Relaxed structures from a DFT study of the reaction O-HfCl3* + H2O → O-HfCl2(OH)* + HCl (co-reactant's ligand exchange; following O-H* + HfCl4 → O-HfCl3* + HCl; the grafted Hf is bonded to one O and one OH of the surface) on α-cristobalite SiO2(101) with 4.9 single silanols per nm²

They can include metastable forms and reference structures, such as a clean host or a free molecule. Learned potentials proposed many of the starting structures, and made any amorphous part.

A slab (Cl3H17HfO65Si32), relaxed in r2SCAN+rVV10 with the first 40 atoms held:
118
Lattice="12.8567 0 0 -2.0524 12.6918 0 0 0 27.5" pbc="T T F"
H 7.08 2.814 6
H 3.353 5.987 6
H -0.375 9.16 6
H 8.755 12.333 6
H 1.73 0.184 6.474
H 10.859 3.357 6.474
H 7.132 6.53 6.474
H 3.405 9.703 6.474
O 5.86 1.102 7.332
O 2.133 4.275 7.332
O 11.262 7.448 7.332
O 7.535 10.621 7.332
Si 6.589 2.542 7.355
Si 2.862 5.715 7.355
Si -0.866 8.888 7.355
Si 8.264 12.061 7.355
Si 2.254 0.295 7.843
O 9.267 0.518 7.773
Si 11.383 3.467 7.843
O 5.539 3.691 7.773
Si 7.656 6.64 7.843
O 1.812 6.864 7.773
Si 3.929 9.813 7.843
O 10.941 10.037 7.773
O 0 2.816 7.898
O 9.129 5.989 7.898
O 5.402 9.162 7.898
O 1.675 12.335 7.898
Si 5.232 0.017 8.345
O 2.383 1.84 8.29
Si 1.505 3.19 8.345
O 11.512 5.013 8.29
Si 10.634 6.363 8.345
O 7.785 8.186 8.29
Si 6.907 9.536 8.345
O 4.058 11.358 8.29
O 7.806 2.577 8.414
O 4.078 5.75 8.414
O 0.351 8.923 8.414
O 9.481 12.096 8.414
Si 1.653 8.067 8.846
Si 9.107 1.72 8.852
O 10.407 2.677 8.863
Si 5.377 4.888 8.85
O 6.676 5.85 8.863
O 2.953 9.023 8.865
Si 10.783 11.237 8.859
O -0.775 12.196 8.861
O 5.211 0.665 9.823
O 1.512 3.866 9.802
O 10.648 7.011 9.822
O 6.906 10.178 9.825
O 5.19 4.279 10.334
O 1.482 7.486 10.346
O 8.932 1.146 10.355
O 10.629 10.664 10.363
O 0.081 2.197 11.228
Si 0.837 3.628 11.241
Si 4.552 0.462 11.282
O 9.159 5.395 11.253
Si 9.968 6.797 11.266
O 5.447 8.574 11.309
Si 6.249 9.982 11.28
O 1.733 11.725 11.3
O 3.548 1.672 11.638
O -0.204 4.822 11.563
O 8.973 8.028 11.588
O 5.242 11.204 11.603
Si 9.426 1.393 11.88
Si 5.67 4.513 11.863
Si 1.926 7.683 11.884
Si 11.091 10.898 11.905
O 10.889 0.782 12.147
O 7.138 3.906 12.126
O 9.536 2.964 12.221
O 5.802 6.096 12.153
O 3.409 7.116 12.196
O -0.3 10.295 12.207
O -1.652 12.469 12.245
O 2.011 3.699 12.342
O 2.032 9.251 12.294
O 5.755 0.501 12.366
Si 12.44 1.161 12.381
Si 8.676 4.321 12.376
O 11.129 6.81 12.395
Si 4.975 7.452 12.379
O 7.423 10.016 12.388
Si 1.249 10.684 12.452
Si -0.418 5.922 12.736
Si 8.741 9.145 12.742
Si 5.026 12.359 12.716
O 8.37 0.619 12.842
Si 3.305 2.824 12.767
O 4.609 3.784 12.837
O 0.872 6.901 12.822
O 10.019 10.127 12.843
O -0.175 1.849 13.832
O 8.89 4.973 13.849
O 5.244 8.004 13.896
O 1.666 11.266 13.886
H 2.685 9.085 13.973
O -0.769 5.195 14.145
O 8.342 8.427 14.148
H 0.73 1.813 14.179
O 2.858 2.202 14.185
H 9.782 4.91 14.216
H 6.167 8.09 14.181
O 4.691 11.641 14.163
H -0.341 4.357 14.349
H 8.838 7.654 14.434
H 3.508 1.758 14.763
H 3.936 8.77 14.849
H 5.397 11.452 14.802
O 3.056 9.2 14.867
Hf 2.755 11.265 15.562
Cl 5.026 0.934 15.928
Cl 4.671 10.629 16.91
Cl 1.046 10.796 17.061

A slab (Cl3H17HfO65Si32), relaxed in r2SCAN+rVV10 with the first 40 atoms held:
118
Lattice="12.8567 0 0 -2.0524 12.6918 0 0 0 27.5" pbc="T T F"
H 7.08 2.814 6
H 3.353 5.987 6
H -0.375 9.16 6
H 8.755 12.333 6
H 1.73 0.184 6.474
H 10.859 3.357 6.474
H 7.132 6.53 6.474
H 3.405 9.703 6.474
O 5.86 1.102 7.332
O 2.133 4.275 7.332
O 11.262 7.448 7.332
O 7.535 10.621 7.332
Si 6.589 2.542 7.355
Si 2.862 5.715 7.355
Si -0.866 8.888 7.355
Si 8.264 12.061 7.355
Si 2.254 0.295 7.843
O 9.267 0.518 7.773
Si 11.383 3.467 7.843
O 5.539 3.691 7.773
Si 7.656 6.64 7.843
O 1.812 6.864 7.773
Si 3.929 9.813 7.843
O 10.941 10.037 7.773
O 0 2.816 7.898
O 9.129 5.989 7.898
O 5.402 9.162 7.898
O 1.675 12.335 7.898
Si 5.232 0.017 8.345
O 2.383 1.84 8.29
Si 1.505 3.19 8.345
O 11.512 5.013 8.29
Si 10.634 6.363 8.345
O 7.785 8.186 8.29
Si 6.907 9.536 8.345
O 4.058 11.358 8.29
O 7.806 2.577 8.414
O 4.078 5.75 8.414
O 0.351 8.923 8.414
O 9.481 12.096 8.414
Si 1.646 8.064 8.847
Si 9.104 1.717 8.859
O 10.407 2.672 8.865
Si 5.377 4.895 8.857
O 6.682 5.846 8.863
O 2.953 9.016 8.866
Si 10.784 11.238 8.854
O -0.775 12.198 8.861
O 5.218 0.658 9.829
O 1.523 3.842 9.814
O 10.642 6.994 9.828
O 6.98 10.175 9.822
O 1.404 7.475 10.329
O 8.908 1.149 10.365
O 5.183 4.359 10.371
O 10.63 10.66 10.354
O 0.059 2.169 11.216
Si 0.84 3.588 11.246
O 5.53 8.46 11.166
Si 4.57 0.41 11.284
O 9.239 5.307 11.272
Si 9.995 6.744 11.282
Si 6.317 9.873 11.252
O 1.722 11.692 11.266
O -0.183 4.789 11.58
O 8.967 7.939 11.631
O 5.265 11.062 11.57
O 3.591 1.622 11.691
Si 9.386 1.327 11.907
Si 5.651 4.559 11.911
Si 1.912 7.668 11.851
Si 11.087 10.883 11.895
O 3.392 7.04 12.004
O 10.868 0.746 12.138
O 7.121 3.944 12.138
O 2.053 9.23 12.228
O -0.307 10.267 12.192
O -1.653 12.454 12.25
O 9.454 2.881 12.329
O 5.758 6.116 12.343
Si 4.911 7.488 12.304
O 5.778 0.366 12.365
Si 12.417 1.133 12.368
O 2.002 3.615 12.362
Si 8.669 4.291 12.408
O 11.169 6.785 12.392
O 7.431 9.886 12.416
Si 1.252 10.623 12.397
Si -0.387 5.897 12.747
Si 5.033 12.192 12.692
O 8.36 0.471 12.844
Si 3.322 2.79 12.792
O 0.901 6.876 12.832
Si 8.789 9.068 12.789
O 10.011 10.123 12.821
O 4.601 3.775 12.856
O 5.059 8.364 13.674
O -0.212 1.832 13.822
O 1.648 11.252 13.837
O 8.854 4.987 13.868
H 4.982 10.386 14.021
O 4.671 11.313 14.083
H 0.679 1.762 14.193
O 2.912 2.189 14.238
H 9.759 5.039 14.205
O -0.73 5.161 14.155
H -0.388 4.269 14.288
H 8.411 7.471 14.3
O 8.678 8.394 14.251
H 4.46 8.195 14.417
H 3.619 1.837 14.801
Hf 2.757 11.45 15.407
Cl 5.557 1.077 15.477
Cl 3.054 9.087 15.869
O 4.39 11.424 17.04
Cl 1.065 11.794 16.992
H 4.571 12.251 17.499
H 4.393 10.696 17.671

A slab (Cl3H17HfO65Si32), relaxed in r2SCAN+rVV10 with the first 40 atoms held:
118
Lattice="12.8567 0 0 -2.0524 12.6918 0 0 0 27.5" pbc="T T F"
H 7.08 2.814 6
H 3.353 5.987 6
H -0.375 9.16 6
H 8.755 12.333 6
H 1.73 0.184 6.474
H 10.859 3.357 6.474
H 7.132 6.53 6.474
H 3.405 9.703 6.474
O 5.86 1.102 7.332
O 2.133 4.275 7.332
O 11.262 7.448 7.332
O 7.535 10.621 7.332
Si 6.589 2.542 7.355
Si 2.862 5.715 7.355
Si -0.866 8.888 7.355
Si 8.264 12.061 7.355
Si 2.254 0.295 7.843
O 9.267 0.518 7.773
Si 11.383 3.467 7.843
O 5.539 3.691 7.773
Si 7.656 6.64 7.843
O 1.812 6.864 7.773
Si 3.929 9.813 7.843
O 10.941 10.037 7.773
O 0 2.816 7.898
O 9.129 5.989 7.898
O 5.402 9.162 7.898
O 1.675 12.335 7.898
Si 5.232 0.017 8.345
O 2.383 1.84 8.29
Si 1.505 3.19 8.345
O 11.512 5.013 8.29
Si 10.634 6.363 8.345
O 7.785 8.186 8.29
Si 6.907 9.536 8.345
O 4.058 11.358 8.29
O 7.806 2.577 8.414
O 4.078 5.75 8.414
O 0.351 8.923 8.414
O 9.481 12.096 8.414
Si 9.105 1.72 8.844
Si 5.379 4.893 8.844
Si 1.65 8.065 8.848
Si 10.774 11.237 8.844
O 10.41 2.673 8.864
O 6.681 5.847 8.864
O 2.952 9.021 8.865
O -0.775 12.189 8.867
O 5.279 0.649 9.837
O 1.534 3.792 9.846
O 10.674 7.002 9.827
O 6.924 10.168 9.829
O 8.904 1.133 10.33
O 5.188 4.297 10.33
O 1.466 7.47 10.34
O 10.525 10.653 10.326
O 1.855 11.632 11.229
Si 4.691 0.355 11.31
O 0.19 2.093 11.34
Si 0.956 3.517 11.324
O 9.363 5.266 11.269
Si 10.079 6.715 11.298
O 5.579 8.475 11.303
Si 6.352 9.897 11.313
O 3.664 1.536 11.726
O -0.076 4.693 11.719
O 9.035 7.871 11.696
O 5.324 11.072 11.718
Si 9.479 1.294 11.831
Si 5.793 4.483 11.819
Si 2.03 7.648 11.846
O -0.247 10.115 11.829
Si -1.725 10.764 11.817
O 10.944 0.617 11.942
O 7.254 3.815 11.938
O 3.498 7.003 12.006
O 9.658 2.848 12.243
O 5.917 6.039 12.213
O 2.153 9.21 12.249
Si 8.77 4.2 12.337
Si 1.246 10.547 12.257
O -1.576 12.312 12.279
O 5.847 0.336 12.437
Si 12.46 0.974 12.351
O 2.153 3.537 12.413
O 11.281 6.731 12.384
Si 5.032 7.379 12.363
O 7.567 9.915 12.371
O 8.46 0.554 12.826
Si 3.503 2.742 12.789
O 4.786 3.711 12.821
Si -0.26 5.889 12.79
O 1.017 6.875 12.843
Si 8.852 9.039 12.814
O 10.176 9.971 12.839
Si 5.154 12.23 12.843
O 1.243 11.201 13.733
O 8.769 4.806 13.837
O -0.237 1.462 13.903
O 5.244 7.904 13.883
H 12.294 2.331 14.16
H 9.586 5.144 14.214
O -0.498 5.178 14.239
O 3.3 2.179 14.315
H 4.557 8.409 14.333
O 8.662 8.435 14.297
O 5.105 11.664 14.346
H 7.776 8.148 14.539
H 4.405 11.096 14.683
H 4.096 2.045 14.848
H 2.271 1.081 15.013
H -0.247 5.668 15.025
H 0.95 0.254 15.081
O 1.853 0.283 15.434
Hf 1.228 11.3 15.637
Cl 2.939 9.606 15.832
Cl 4.65 0.31 16.561
Cl -0.514 10.108 16.636

A slab (Cl3H17HfO65Si32), relaxed in r2SCAN+rVV10 with the first 40 atoms held:
118
Lattice="12.8567 0 0 -2.0524 12.6918 0 0 0 27.5" pbc="T T F"
H 7.08 2.814 6
H 3.353 5.987 6
H -0.375 9.16 6
H 8.755 12.333 6
H 1.73 0.184 6.474
H 10.859 3.357 6.474
H 7.132 6.53 6.474
H 3.405 9.703 6.474
O 5.86 1.102 7.332
O 2.133 4.275 7.332
O 11.262 7.448 7.332
O 7.535 10.621 7.332
Si 6.589 2.542 7.355
Si 2.862 5.715 7.355
Si -0.866 8.888 7.355
Si 8.264 12.061 7.355
Si 2.254 0.294 7.843
O 9.266 0.518 7.774
Si 11.383 3.467 7.843
O 5.539 3.691 7.774
Si 7.656 6.64 7.843
O 1.812 6.864 7.774
Si 3.929 9.813 7.843
O 10.942 10.037 7.774
O 0 2.816 7.898
O 9.129 5.989 7.898
O 5.402 9.162 7.898
O 1.675 12.335 7.898
Si 5.232 0.017 8.345
O 2.383 1.84 8.29
Si 1.505 3.19 8.345
O 11.512 5.013 8.29
Si 10.634 6.363 8.345
O 7.785 8.186 8.29
Si 6.907 9.536 8.345
O 4.058 11.358 8.29
O 7.806 2.577 8.414
O 4.078 5.75 8.414
O 0.351 8.923 8.414
O 9.48 12.096 8.414
Si 1.651 8.061 8.85
Si 9.107 1.72 8.853
O 10.406 2.677 8.864
Si 5.377 4.89 8.851
O 6.677 5.85 8.863
O 2.952 9.021 8.863
Si 10.785 11.237 8.859
O -0.777 12.2 8.86
O 5.216 0.677 9.819
O 1.512 3.863 9.805
O 10.635 7.013 9.823
O 6.914 10.191 9.819
O 5.195 4.297 10.343
O 1.475 7.441 10.33
O 8.93 1.144 10.356
O 10.642 10.665 10.366
O 0.04 2.247 11.248
Si 0.825 3.664 11.244
Si 4.531 0.503 11.268
O 9.149 5.42 11.28
Si 9.958 6.823 11.272
O 5.433 8.598 11.285
Si 6.238 10.002 11.264
O 1.667 11.799 11.292
O 3.561 1.744 11.608
O -0.19 4.883 11.552
O 8.966 8.06 11.59
O 5.226 11.227 11.569
Si 9.408 1.401 11.884
Si 5.663 4.55 11.873
Si 1.924 7.727 11.86
Si -1.763 10.923 11.908
O 2.051 9.31 12.1
O 10.87 0.796 12.172
O 9.512 2.973 12.214
O 7.124 3.937 12.158
O 5.799 6.136 12.158
O 3.393 7.119 12.169
O -1.661 12.502 12.218
Si 4.947 7.481 12.35
O -0.307 10.323 12.252
O 5.727 0.514 12.366
Si 12.423 1.185 12.386
O 1.99 3.725 12.358
Si 8.668 4.338 12.394
O 11.121 6.848 12.399
O 7.398 10.037 12.387
Si 1.263 10.687 12.412
Si -0.409 5.98 12.728
Si 8.728 9.181 12.74
Si 4.999 12.367 12.69
O 8.341 0.627 12.841
Si 3.299 2.864 12.76
O 4.59 3.841 12.85
O 0.86 6.982 12.826
O 10.001 10.17 12.841
O -0.181 1.85 13.848
O 1.73 11.235 13.849
O 8.895 4.962 13.876
O 5.181 8.061 13.869
O -0.744 5.236 14.136
O 4.666 11.609 14.13
H 0.731 1.821 14.177
O 2.869 2.207 14.169
H 9.8 4.939 14.213
H 6.093 8.175 14.18
O 8.326 8.48 14.153
H -0.331 4.384 14.312
H 8.864 7.759 14.493
H 3.508 1.732 14.732
H 3.871 8.64 14.682
H 5.379 11.437 14.769
O 2.99 8.982 14.985
Hf 2.798 11.175 15.501
H 2.726 8.447 15.744
Cl 4.868 0.808 16.053
Cl 4.788 10.637 16.834
Cl 1.157 10.452 17.006

A slab (Cl3H15HfO64Si32), relaxed in r2SCAN+rVV10 with the first 40 atoms held:
115
Lattice="12.8567 0 0 -2.0524 12.6918 0 0 0 27.5" pbc="T T F"
H 7.08 2.814 6
H 3.353 5.987 6
H -0.375 9.16 6
H 8.755 12.333 6
H 1.73 0.184 6.474
H 10.859 3.357 6.474
H 7.132 6.53 6.474
H 3.405 9.703 6.474
O 5.86 1.102 7.332
O 2.133 4.275 7.332
O 11.262 7.448 7.332
O 7.535 10.621 7.332
Si 6.589 2.542 7.355
Si 2.862 5.715 7.355
Si -0.866 8.888 7.355
Si 8.264 12.061 7.355
Si 2.254 0.294 7.843
O 9.266 0.518 7.774
Si 11.383 3.467 7.843
O 5.539 3.691 7.774
Si 7.656 6.64 7.843
O 1.812 6.864 7.774
Si 3.929 9.813 7.843
O 10.942 10.037 7.774
O 0 2.816 7.898
O 9.129 5.989 7.898
O 5.402 9.162 7.898
O 1.675 12.335 7.898
Si 5.232 0.017 8.345
O 2.383 1.84 8.29
Si 1.505 3.19 8.345
O 11.512 5.013 8.29
Si 10.634 6.363 8.345
O 7.785 8.186 8.29
Si 6.907 9.536 8.345
O 4.058 11.358 8.29
O 7.806 2.577 8.414
O 4.078 5.75 8.414
O 0.351 8.923 8.414
O 9.48 12.096 8.414
Si 1.65 8.064 8.849
Si 9.105 1.718 8.856
O 10.407 2.673 8.865
Si 5.379 4.894 8.854
O 6.681 5.849 8.863
O 2.951 9.022 8.864
Si 10.781 11.237 8.855
O -0.776 12.196 8.862
O 5.219 0.667 9.825
O 1.513 3.828 9.824
O 10.647 7.002 9.825
O 6.947 10.196 9.814
O 1.456 7.464 10.335
O 8.906 1.142 10.357
O 5.199 4.341 10.361
O 10.613 10.657 10.354
O 5.47 8.52 11.179
Si 6.264 9.928 11.241
Si 4.544 0.454 11.273
O 0.041 2.188 11.261
Si 0.834 3.601 11.265
O 9.218 5.338 11.266
Si 9.986 6.765 11.274
O 1.683 11.743 11.263
O -0.174 4.822 11.588
O 8.963 7.971 11.605
O 5.228 11.127 11.57
O 3.574 1.683 11.65
Si 9.385 1.342 11.894
Si 5.675 4.571 11.895
Si 1.937 7.699 11.862
Si 11.071 10.875 11.896
O 10.855 0.733 12.135
O 3.415 7.1 12.106
O 7.136 3.945 12.152
O 2.058 9.275 12.184
O -0.32 10.263 12.183
O 9.487 2.902 12.28
O 5.805 6.139 12.268
Si 4.954 7.505 12.342
O -1.671 12.445 12.25
O 5.736 0.429 12.375
Si 12.4 1.125 12.388
O 1.993 3.635 12.388
Si 8.687 4.3 12.402
O 11.151 6.809 12.396
O 7.404 9.953 12.383
Si 1.235 10.648 12.379
Si -0.387 5.94 12.745
Si 8.733 9.099 12.749
Si 5 12.259 12.693
O 8.333 0.53 12.836
Si 3.335 2.826 12.785
O 4.606 3.823 12.846
O 0.893 6.928 12.826
O 10 10.099 12.829
O 5.162 8.266 13.771
O 1.621 11.256 13.825
O -0.246 1.785 13.858
O 8.919 4.969 13.866
O 4.615 11.442 14.098
O 3.001 2.185 14.232
H 9.819 4.918 14.216
O -0.738 5.229 14.165
H 6.024 8.154 14.196
O 8.37 8.402 14.172
H 4.925 10.521 14.16
H 0.615 1.659 14.275
H -0.267 4.425 14.403
H 8.819 7.586 14.414
H 3.731 2.016 14.845
Hf 2.649 11.696 15.392
Cl 5.668 1.174 15.624
Cl 3.552 9.817 16.441
Cl 0.855 12.106 16.823

A slab (Cl2H16HfO65Si32), relaxed in r2SCAN+rVV10 with the first 40 atoms held:
116
Lattice="12.8567 0 0 -2.0524 12.6918 0 0 0 27.5" pbc="T T F"
H 7.08 2.814 6
H 3.353 5.987 6
H -0.375 9.16 6
H 8.755 12.333 6
H 1.73 0.184 6.474
H 10.859 3.357 6.474
H 7.132 6.53 6.474
H 3.405 9.703 6.474
O 5.86 1.102 7.332
O 2.133 4.275 7.332
O 11.262 7.448 7.332
O 7.535 10.621 7.332
Si 6.589 2.542 7.355
Si 2.862 5.715 7.355
Si -0.866 8.888 7.355
Si 8.264 12.061 7.355
Si 2.254 0.295 7.843
O 9.267 0.518 7.773
Si 11.383 3.467 7.843
O 5.539 3.691 7.773
Si 7.656 6.64 7.843
O 1.812 6.864 7.773
Si 3.929 9.813 7.843
O 10.941 10.037 7.773
O 0 2.816 7.898
O 9.129 5.989 7.898
O 5.402 9.162 7.898
O 1.675 12.335 7.898
Si 5.232 0.017 8.345
O 2.383 1.84 8.29
Si 1.505 3.19 8.345
O 11.512 5.013 8.29
Si 10.634 6.363 8.345
O 7.785 8.186 8.29
Si 6.907 9.536 8.345
O 4.058 11.358 8.29
O 7.806 2.577 8.414
O 4.078 5.75 8.414
O 0.351 8.923 8.414
O 9.481 12.096 8.414
Si 1.645 8.062 8.845
Si 9.106 1.72 8.854
O 10.407 2.674 8.865
Si 5.378 4.894 8.854
O 6.681 5.847 8.863
O 2.951 9.016 8.866
Si 10.783 11.238 8.852
O -0.774 12.196 8.862
O 5.233 0.664 9.825
O 1.535 3.832 9.821
O 10.65 7.006 9.823
O 6.942 10.163 9.833
O 1.408 7.448 10.317
O 10.615 10.661 10.349
O 8.92 1.148 10.358
O 5.19 4.347 10.364
O 0.087 2.159 11.231
O 5.513 8.48 11.242
Si 4.579 0.416 11.277
Si 0.868 3.577 11.262
O 9.236 5.328 11.256
Si 10.005 6.757 11.277
Si 6.313 9.885 11.288
O 1.768 11.68 11.258
O -0.159 4.776 11.597
O 8.982 7.952 11.632
O 5.279 11.086 11.64
O 3.577 1.613 11.669
Si 1.929 7.638 11.834
Si 9.423 1.351 11.887
Si 5.674 4.539 11.899
Si -1.751 10.87 11.881
O 3.401 6.995 11.994
O 10.891 0.739 12.121
O 7.147 3.922 12.115
O -0.284 10.242 12.124
O 2.082 9.204 12.185
O -1.625 12.438 12.249
O 9.513 2.909 12.287
O 5.778 6.094 12.336
Si 4.909 7.455 12.342
O 5.784 0.423 12.366
Si 12.442 1.115 12.372
O 2.025 3.6 12.388
Si 8.691 4.297 12.385
O 11.181 6.779 12.385
O 7.458 9.906 12.421
Si 1.272 10.59 12.358
Si 5.048 12.263 12.707
O 8.374 0.546 12.841
Si 3.347 2.765 12.799
O 4.639 3.74 12.847
Si -0.376 5.894 12.751
O 0.913 6.873 12.831
Si 8.809 9.077 12.795
O 10.045 10.115 12.827
O 5.034 8.277 13.739
O -0.205 1.799 13.834
O 1.628 11.179 13.817
O 8.857 4.972 13.855
H 0.664 1.689 14.242
O 3.013 2.144 14.249
H 9.757 5.034 14.204
O -0.73 5.178 14.166
O 4.675 11.562 14.176
H -0.351 4.309 14.339
H 8.39 7.497 14.319
O 8.698 8.405 14.256
H 5.12 10.722 14.375
H 4.59 7.994 14.543
H 3.747 1.759 14.769
H 5.941 1.345 15.329
O 5.131 0.838 15.407
Hf 2.628 11.629 15.398
Cl 3.775 9.795 16.402
Cl 0.869 11.784 16.926

A slab (Cl2H16HfO65Si32), relaxed in r2SCAN+rVV10 with the first 40 atoms held:
116
Lattice="12.8567 0 0 -2.0524 12.6918 0 0 0 27.5" pbc="T T F"
H 7.08 2.814 6
H 3.353 5.987 6
H -0.375 9.16 6
H 8.755 12.333 6
H 1.73 0.184 6.474
H 10.859 3.357 6.474
H 7.132 6.53 6.474
H 3.405 9.703 6.474
O 5.86 1.102 7.332
O 2.133 4.275 7.332
O 11.262 7.448 7.332
O 7.535 10.621 7.332
Si 6.589 2.542 7.355
Si 2.862 5.715 7.355
Si -0.866 8.888 7.355
Si 8.264 12.061 7.355
Si 2.254 0.295 7.843
O 9.267 0.518 7.773
Si 11.383 3.467 7.843
O 5.539 3.691 7.773
Si 7.656 6.64 7.843
O 1.812 6.864 7.773
Si 3.929 9.813 7.843
O 10.941 10.037 7.773
O 0 2.816 7.898
O 9.129 5.989 7.898
O 5.402 9.162 7.898
O 1.675 12.335 7.898
Si 5.232 0.017 8.345
O 2.383 1.84 8.29
Si 1.505 3.19 8.345
O 11.512 5.013 8.29
Si 10.634 6.363 8.345
O 7.785 8.186 8.29
Si 6.907 9.536 8.345
O 4.058 11.358 8.29
O 7.806 2.577 8.414
O 4.078 5.75 8.414
O 0.351 8.923 8.414
O 9.481 12.096 8.414
Si 1.645 8.062 8.845
Si 9.106 1.719 8.854
O 10.407 2.674 8.865
Si 5.378 4.895 8.854
O 6.681 5.847 8.863
O 2.951 9.016 8.866
Si 10.783 11.238 8.852
O -0.774 12.196 8.862
O 5.233 0.663 9.826
O 1.535 3.832 9.821
O 10.649 7.005 9.823
O 6.943 10.163 9.833
O 1.408 7.449 10.318
O 10.614 10.661 10.349
O 8.921 1.146 10.358
O 5.189 4.348 10.364
O 0.085 2.159 11.229
O 5.514 8.477 11.239
Si 4.579 0.415 11.277
Si 0.867 3.576 11.262
O 9.236 5.328 11.258
Si 10.005 6.757 11.278
Si 6.312 9.884 11.287
O 1.767 11.679 11.258
O -0.158 4.776 11.598
O 8.982 7.953 11.632
O 5.278 11.084 11.639
O 3.578 1.612 11.668
Si 1.928 7.639 11.835
Si 9.422 1.349 11.887
Si 5.673 4.538 11.899
Si -1.751 10.871 11.88
O 3.401 6.997 11.997
O 10.892 0.737 12.123
O 7.146 3.921 12.114
O -0.285 10.24 12.121
O 2.082 9.205 12.188
O -1.623 12.439 12.246
O 9.512 2.907 12.285
O 5.777 6.093 12.337
Si 4.909 7.455 12.341
O 5.784 0.42 12.367
Si 12.442 1.115 12.371
O 2.025 3.597 12.388
Si 8.69 4.295 12.386
O 11.18 6.778 12.385
O 7.456 9.903 12.422
Si 1.27 10.59 12.358
Si 5.048 12.26 12.708
O 8.374 0.543 12.84
Si 3.347 2.763 12.798
O 4.638 3.74 12.846
Si -0.376 5.894 12.752
O 0.912 6.874 12.832
Si 8.81 9.078 12.795
O 10.043 10.118 12.826
O 5.039 8.279 13.737
O -0.202 1.798 13.833
O 1.622 11.182 13.817
O 8.854 4.967 13.857
H 0.669 1.692 14.237
O 3.013 2.14 14.248
H 9.754 5.041 14.202
O -0.73 5.178 14.167
O 4.677 11.553 14.174
H -0.355 4.307 14.338
H 8.358 7.518 14.33
O 8.708 8.41 14.259
H 5.119 10.71 14.364
H 4.579 8.012 14.537
H 3.746 1.751 14.767
O 5.127 0.824 15.411
H 5.934 1.341 15.383
Hf 2.628 11.616 15.399
Cl 3.772 9.772 16.388
Cl 0.878 11.756 16.939

A slab (Cl2H16HfO65Si32), relaxed in r2SCAN+rVV10 with the first 40 atoms held:
116
Lattice="12.8567 0 0 -2.0524 12.6918 0 0 0 27.5" pbc="T T F"
H 7.08 2.814 6
H 3.353 5.987 6
H -0.375 9.16 6
H 8.755 12.333 6
H 1.73 0.184 6.474
H 10.859 3.357 6.474
H 7.132 6.53 6.474
H 3.405 9.703 6.474
O 5.86 1.102 7.332
O 2.133 4.275 7.332
O 11.262 7.448 7.332
O 7.535 10.621 7.332
Si 6.589 2.542 7.355
Si 2.862 5.715 7.355
Si -0.866 8.888 7.355
Si 8.264 12.061 7.355
Si 2.254 0.295 7.843
O 9.267 0.518 7.773
Si 11.383 3.467 7.843
O 5.539 3.691 7.773
Si 7.656 6.64 7.843
O 1.812 6.864 7.773
Si 3.929 9.813 7.843
O 10.941 10.037 7.773
O 0 2.816 7.898
O 9.129 5.989 7.898
O 5.402 9.162 7.898
O 1.675 12.335 7.898
Si 5.232 0.017 8.345
O 2.383 1.84 8.29
Si 1.505 3.19 8.345
O 11.512 5.013 8.29
Si 10.634 6.363 8.345
O 7.785 8.186 8.29
Si 6.907 9.536 8.345
O 4.058 11.358 8.29
O 7.806 2.577 8.414
O 4.078 5.75 8.414
O 0.351 8.923 8.414
O 9.481 12.096 8.414
Si 1.645 8.063 8.845
Si 9.105 1.718 8.858
O 10.407 2.672 8.864
Si 5.378 4.896 8.855
O 6.682 5.847 8.863
O 2.952 9.016 8.867
Si 10.783 11.238 8.853
O -0.775 12.197 8.861
O 5.226 0.655 9.831
O 1.53 3.833 9.82
O 10.648 7.001 9.825
O 6.964 10.167 9.827
O 1.402 7.459 10.321
O 8.912 1.151 10.363
O 5.185 4.361 10.369
O 10.619 10.659 10.35
O 0.067 2.157 11.219
O 5.505 8.48 11.202
Si 4.572 0.409 11.284
Si 0.851 3.574 11.254
O 9.237 5.314 11.258
Si 9.998 6.747 11.276
Si 6.309 9.885 11.267
O 1.735 11.685 11.265
O -0.173 4.775 11.588
O 8.971 7.941 11.628
O 5.273 11.087 11.59
O 3.586 1.62 11.677
Si 1.915 7.65 11.84
Si 9.395 1.34 11.901
Si 5.661 4.561 11.906
Si 11.09 10.872 11.888
O 3.391 7.014 11.999
O 10.872 0.742 12.133
O 7.131 3.945 12.128
O 2.061 9.214 12.207
O -0.302 10.248 12.157
O 9.478 2.896 12.314
O 5.764 6.116 12.345
Si 4.9 7.48 12.322
O -1.646 12.441 12.253
O 5.769 0.386 12.381
Si 12.422 1.119 12.366
O 2.004 3.59 12.383
Si 8.678 4.298 12.397
O 11.172 6.777 12.387
O 7.436 9.89 12.418
Si 1.255 10.604 12.381
Si -0.385 5.89 12.747
Si 5.037 12.224 12.704
O 8.36 0.509 12.843
Si 3.34 2.779 12.791
O 4.613 3.772 12.848
O 0.902 6.87 12.83
Si 8.79 9.067 12.79
O 10.019 10.115 12.822
O 5.028 8.344 13.699
O -0.211 1.815 13.824
O 1.625 11.206 13.831
O 8.86 4.998 13.855
H 5.017 10.485 14.139
O 4.672 11.397 14.111
H 0.673 1.73 14.205
O 2.989 2.163 14.247
H 9.76 5.033 14.206
O -0.73 5.161 14.159
O 8.677 8.388 14.248
H -0.391 4.269 14.295
H 8.431 7.459 14.296
H 4.583 8.084 14.512
H 3.726 1.909 14.824
Hf 2.704 11.544 15.401
Cl 5.617 1.081 15.654
Cl 3.655 9.558 16.318
O 1.331 11.743 16.673
H 0.799 11.843 17.458
